Relaxed structures: P63/mmc Nb2GaC(0001) on Fm-3m TiC(100)

8 cells of Nb2GaC(0001) on 7 of TiC(100), with [11-20] along [011]; the film is strained by −1.1% and −2.1% in the plane and +1.5% along its normal. The learned potential PET-MAD placed the film on the substrate, for up to three pairs of terminations. DFT then relaxed up to 6 Å on each side of the interface, with the rest of the substrate held and the rest of the film rigid, and the same atoms of each slab alone.

The interface (58 C, 16 Ga, 32 Nb and 42 Ti atoms), relaxed in r2SCAN+rVV10:
148
Lattice="3.0589 0 0 0 21.4123 0 0 0 38.4" pbc="T T F"
C 3.058 0 6.907
C 3.058 3.059 6.907
C 3.058 6.118 6.907
C 3.058 9.177 6.907
C 3.058 12.236 6.907
C 3.058 15.294 6.907
C 3.058 18.353 6.907
Ti 1.528 1.53 7.008
Ti 1.528 4.589 7.008
Ti 1.528 7.648 7.008
Ti 1.528 10.707 7.008
Ti 1.528 13.766 7.008
Ti 1.528 16.825 7.008
Ti 1.528 19.884 7.008
Ti 3.058 0.002 9.097
C 1.528 1.529 9.081
Ti 3.058 3.061 9.097
C 1.528 4.588 9.081
Ti 3.058 6.12 9.097
C 1.528 7.647 9.081
Ti 3.058 9.178 9.097
C 1.528 10.706 9.081
Ti 3.058 12.237 9.097
C 1.528 13.764 9.081
Ti 3.058 15.296 9.097
C 1.528 16.823 9.081
Ti 3.058 18.355 9.097
C 1.528 19.882 9.081
C 3.059 -0.001 11.234
Ti 1.528 1.532 11.242
C 3.059 3.058 11.234
Ti 1.528 4.591 11.242
C 3.059 6.117 11.234
Ti 1.528 7.649 11.242
C 3.059 9.176 11.234
Ti 1.528 10.708 11.242
C 3.059 12.235 11.234
Ti 1.528 13.767 11.242
C 3.059 15.294 11.234
Ti 1.528 16.826 11.242
C 3.059 18.353 11.234
Ti 1.528 19.885 11.242
Ti 3.058 0.013 13.357
C 1.529 1.53 13.384
Ti 3.058 3.048 13.36
C 1.529 4.584 13.396
Ti 3.058 6.121 13.372
C 1.529 7.65 13.407
Ti 3.058 9.175 13.401
Ti 3.058 12.232 13.406
Ti 3.058 15.3 13.394
C 1.529 16.826 13.401
Ti 3.058 18.347 13.363
C 1.529 19.89 13.393
C 1.529 10.715 13.462
C 1.529 13.758 13.459
Ti 1.528 19.915 15.436
Ti 1.528 1.521 15.497
C 3.058 3.053 15.54
Ti 1.529 4.56 15.458
C 3.058 6.07 15.54
Ti 1.529 7.605 15.524
Ti 1.529 13.778 15.536
Ti 1.528 16.86 15.515
C 3.058 18.405 15.538
C 3.058 21.409 15.545
C 3.058 9.167 15.613
Ti 1.528 10.702 15.565
C 3.058 15.306 15.602
C 3.058 12.24 15.726
Ti 3.058 0.068 17.607
Ti 3.058 2.998 17.578
Ti 3.058 6.025 17.586
Ti 3.058 8.983 17.648
Ti 3.058 15.509 17.644
Ti 3.058 18.431 17.566
C 1.528 1.514 17.719
C 1.528 7.518 17.735
C 1.528 16.952 17.723
Ti 3.057 12.239 17.841
C 1.528 4.522 18.082
C 1.528 19.886 18.215
C 1.528 10.64 18.366
C 1.528 13.841 18.451
Nb 1.528 1.55 19.951
Nb 3.057 4.321 20.014
Nb 1.528 7.064 19.956
Nb 1.528 17.459 19.956
Nb 3.057 20.164 20.023
Nb 3.057 9.785 20.143
Nb 3.057 14.672 20.12
Nb 1.527 12.239 20.199
C 3.057 2.451 21.235
C 1.528 5.2 21.242
C 1.528 21.164 21.225
C 3.057 7.862 21.272
C 1.528 15.742 21.289
C 3.057 18.401 21.254
C 1.527 10.473 21.482
C 3.057 13.095 21.489
Nb 3.057 0.637 22.485
Nb 1.528 3.329 22.496
Nb 3.057 6.024 22.501
Nb 3.057 16.68 22.523
Nb 1.528 19.345 22.505
Nb 1.528 8.651 22.584
Nb 1.527 14.045 22.649
Nb 3.057 11.345 22.671
Ga 1.527 1.548 24.755
Ga 3.057 4.225 24.755
Ga 1.527 6.901 24.755
Ga 3.057 9.578 24.755
Ga 1.527 12.254 24.755
Ga 3.057 14.931 24.755
Ga 1.527 17.607 24.755
Ga 3.057 20.284 24.755
Nb 3.058 0.649 26.942
Nb 1.529 3.326 26.942
Nb 3.058 6.002 26.942
Nb 1.529 8.679 26.942
Nb 3.058 11.355 26.942
Nb 1.529 14.032 26.942
Nb 3.058 16.708 26.942
Nb 1.529 19.385 26.942
C 3.057 2.43 28.197
C 1.527 5.107 28.197
C 3.057 7.783 28.197
C 1.527 10.46 28.197
C 3.057 13.136 28.197
C 1.527 15.813 28.197
C 3.057 18.489 28.197
C 1.527 21.166 28.197
Nb 1.529 1.537 29.44
Nb 0 4.213 29.44
Nb 1.529 6.89 29.44
Nb 0 9.566 29.44
Nb 1.529 12.243 29.44
Nb 0 14.919 29.44
Nb 1.529 17.596 29.44
Nb 0 20.272 29.44
Ga 0.003 0.645 31.576
Ga 1.532 3.322 31.576
Ga 0.003 5.998 31.576
Ga 1.532 8.675 31.576
Ga 0.003 11.351 31.576
Ga 1.532 14.028 31.576
Ga 0.003 16.704 31.576
Ga 1.532 19.381 31.576

The strained slab of P63/mmc Nb2GaC(0001) alone (16 C, 16 Ga and 32 Nb atoms), relaxed in r2SCAN+rVV10:
64
Lattice="3.0589 0 0 0 21.4123 0 0 0 25.6" pbc="T T F"
Nb 1.521 1.522 7.048
Nb 3.05 4.199 7.048
Nb 1.521 6.875 7.047
Nb 3.05 9.552 7.047
Nb 1.521 12.228 7.048
Nb 3.05 14.905 7.048
Nb 1.521 17.581 7.047
Nb 3.05 20.258 7.048
C 3.05 2.413 8.231
C 1.52 5.09 8.231
C 3.05 7.766 8.231
C 1.52 10.442 8.231
C 3.05 13.119 8.231
C 1.52 15.796 8.231
C 3.05 18.472 8.231
C 1.52 21.149 8.231
Nb 3.05 0.629 9.5
Nb 1.52 3.306 9.499
Nb 3.05 5.983 9.5
Nb 1.52 8.659 9.5
Nb 3.05 11.336 9.499
Nb 1.52 14.012 9.5
Nb 3.05 16.689 9.5
Nb 1.52 19.365 9.499
Ga 1.519 1.534 11.701
Ga 3.048 4.211 11.701
Ga 1.519 6.887 11.701
Ga 3.048 9.564 11.701
Ga 1.519 12.241 11.701
Ga 3.048 14.917 11.701
Ga 1.519 17.594 11.701
Ga 3.048 20.27 11.701
Nb 3.05 0.635 13.889
Nb 1.521 3.312 13.889
Nb 3.05 5.988 13.889
Nb 1.521 8.665 13.889
Nb 3.05 11.341 13.889
Nb 1.521 14.018 13.889
Nb 3.05 16.695 13.889
Nb 1.521 19.371 13.889
C 3.048 2.416 15.144
C 1.519 5.093 15.144
C 3.048 7.769 15.144
C 1.519 10.446 15.144
C 3.048 13.123 15.144
C 1.519 15.799 15.144
C 3.048 18.476 15.144
C 1.519 21.152 15.144
Nb 1.521 1.523 16.386
Nb 3.051 4.199 16.386
Nb 1.521 6.876 16.386
Nb 3.051 9.553 16.386
Nb 1.521 12.229 16.386
Nb 3.051 14.906 16.386
Nb 1.521 17.582 16.386
Nb 3.051 20.259 16.386
Ga 3.054 0.631 18.523
Ga 1.524 3.308 18.523
Ga 3.054 5.985 18.523
Ga 1.524 8.661 18.523
Ga 3.054 11.338 18.523
Ga 1.524 14.014 18.523
Ga 3.054 16.691 18.523
Ga 1.524 19.367 18.523
